Relaxed surfaces of CsN30Y30 (Fmmm)

Miller indices refer to the conventional cell with roughly a = 4.8 Å, b = 14.5 Å, c = 57.2 Å. A slab's termination, or an adsorbate's site, needn't be the most stable one. Unless it was free, the lattice is the bulk crystal's, which may come from another functional.

A (001) slab (1 Cs, 30 N and 30 Y atoms), relaxed in PBEsol with the first 42 atoms held:
61
Lattice="4.8371 0 0 2.4185 7.2522 0 0 0 41.5938" pbc="T T F"
N 0 0 13.03
N 2.419 2.418 13.044
N 4.837 4.834 13.044
Y 2.419 0 13.078
Y 4.837 2.418 13.076
Y 2.419 4.834 13.076
Y 0 0 15.502
N 2.419 0 15.471
Y 2.419 2.418 15.5
N 4.837 2.416 15.474
N 2.419 4.836 15.474
Y 4.837 4.835 15.5
N 0 0 17.913
Y 2.419 0 17.923
N 2.419 2.417 17.914
Y 4.837 2.418 17.923
Y 2.419 4.835 17.923
N 4.837 4.835 17.914
Y 0 0 20.344
Y 2.419 2.418 20.345
Y 4.837 4.835 20.345
N 2.419 0 20.354
N 4.837 2.417 20.353
N 2.419 4.835 20.353
N 0 0 22.796
Y 2.419 0 22.766
N 2.419 2.416 22.794
Y 4.837 2.418 22.768
Y 2.419 4.835 22.768
N 4.837 4.836 22.794
Y 0 0 25.189
N 2.419 0 25.238
Y 2.419 2.418 25.192
N 4.837 2.418 25.224
N 2.419 4.834 25.224
Y 4.837 4.834 25.192
Y 2.419 0 27.621
Y 4.837 2.418 27.623
Y 2.419 4.834 27.623
N 0 0 27.688
N 2.419 2.412 27.686
N 4.837 4.84 27.686
N 0 0 8.294
Y 2.419 0 8.256
N 2.419 2.418 8.297
Y 4.837 2.417 8.257
Y 2.419 4.835 8.257
N 4.837 4.834 8.297
Y 0 0 10.631
N 2.419 0 10.602
Y 2.419 2.417 10.63
N 4.837 2.419 10.604
N 2.419 4.834 10.604
Y 4.837 4.835 10.63
Y 0 0 29.988
Y 2.419 2.434 29.993
N 4.837 2.416 29.98
N 2.419 4.836 29.98
Y 4.837 4.818 29.993
N 2.419 0 30.105
Cs 2.419 0 33.271

A (001) slab (2 Cs, 60 N and 60 Y atoms), relaxed in PBEsol:
122
Lattice="7.6448 0 0 -3.0605 9.1773 0 0 0 44.9196" pbc="T T F"
Cs -0.002 0.004 8.479
N 0 0 11.432
Y 2.312 0.772 11.608
N 4.59 1.529 11.603
Y -0.772 2.316 11.61
N 1.527 3.056 11.6
Y 3.822 3.826 11.581
N -1.53 4.589 11.608
Y 0.762 5.352 11.581
N 3.058 6.121 11.6
Y -2.289 6.861 11.61
N -0.006 7.648 11.603
Y 2.272 8.405 11.608
N 2.285 0.762 13.903
N 6.881 2.286 13.904
N 3.821 3.824 13.91
N 0.763 5.354 13.91
N -2.296 6.891 13.904
N 2.299 8.416 13.903
Y 0 0 13.978
Y 4.587 1.534 13.97
Y 1.531 3.064 13.963
Y -1.53 4.589 13.97
Y 3.053 6.113 13.963
Y -0.003 7.643 13.97
N 0 0 16.345
Y 2.295 0.766 16.402
N 4.585 1.529 16.367
Y -0.764 2.296 16.403
N 1.527 3.058 16.37
Y 3.821 3.824 16.399
N -1.53 4.589 16.368
Y 0.764 5.353 16.399
N 3.057 6.119 16.37
Y 5.348 6.881 16.403
N -0.001 7.649 16.367
Y 2.29 8.411 16.402
Y 0 0 18.828
N 2.292 0.764 18.797
Y 4.587 1.53 18.826
N 6.879 2.293 18.797
Y 1.529 3.06 18.825
N 3.822 3.824 18.801
Y -1.53 4.589 18.826
N 0.763 5.354 18.8
Y 3.056 6.118 18.825
N -2.295 6.885 18.797
Y -0.002 7.647 18.826
N 2.293 8.413 18.797
N 0 0 21.238
Y 2.293 0.765 21.249
N 4.586 1.529 21.24
Y -0.765 2.294 21.249
N 1.528 3.059 21.241
Y 3.821 3.824 21.248
N -1.53 4.588 21.24
Y 0.763 5.353 21.248
N 3.057 6.118 21.24
Y -2.295 6.883 21.249
N -0.002 7.648 21.24
Y 2.291 8.412 21.249
Y 0 0 23.671
N 2.293 0.765 23.68
Y 4.586 1.529 23.671
N -0.765 2.294 23.682
Y 1.528 3.059 23.671
N 3.821 3.824 23.68
Y -1.53 4.589 23.671
N 0.763 5.353 23.679
Y 3.056 6.118 23.671
N -2.295 6.883 23.679
Y -0.002 7.648 23.671
N 2.292 8.413 23.679
N 0 0.002 26.122
Y 2.293 0.764 26.094
N 4.588 1.53 26.122
Y -0.765 2.294 26.092
N 1.526 3.058 26.122
Y 3.821 3.824 26.094
N 6.114 4.587 26.123
Y 0.763 5.354 26.095
N 3.056 6.118 26.119
Y -2.295 6.883 26.093
N -0.002 7.648 26.119
Y 2.291 8.412 26.095
Y 4.585 1.528 28.518
Y 1.529 3.06 28.518
Y -1.529 4.59 28.516
N 0.762 5.353 28.55
Y 3.056 6.119 28.521
Y -0.002 7.647 28.521
N 2.292 8.413 28.55
Y 4.583 9.176 28.516
N 2.295 0.766 28.552
N -0.765 2.294 28.574
N 3.82 3.823 28.552
N -2.295 6.883 28.552
Y -0.765 2.294 30.942
Y -2.295 6.883 30.949
N -0.001 0.008 31.015
Y 2.292 0.76 30.95
N 4.595 1.533 31.017
N 1.52 3.056 31.017
Y 3.822 3.828 30.95
N 6.116 4.581 31.016
Y 0.766 5.359 30.956
N 3.056 6.118 31.01
N -0.002 7.648 31.01
Y 2.288 8.407 30.956
N 2.289 0.765 33.317
Y 4.568 1.522 33.311
Y 1.547 3.067 33.311
N 3.825 3.824 33.316
Y -1.537 4.61 33.31
N 0.762 5.351 33.319
Y 3.057 6.12 33.339
N -2.295 6.883 33.312
Y -0.003 7.646 33.339
N 2.293 8.415 33.32
Y -3.054 9.155 33.309
N -0.765 2.294 33.488
Cs -0.763 2.29 36.44
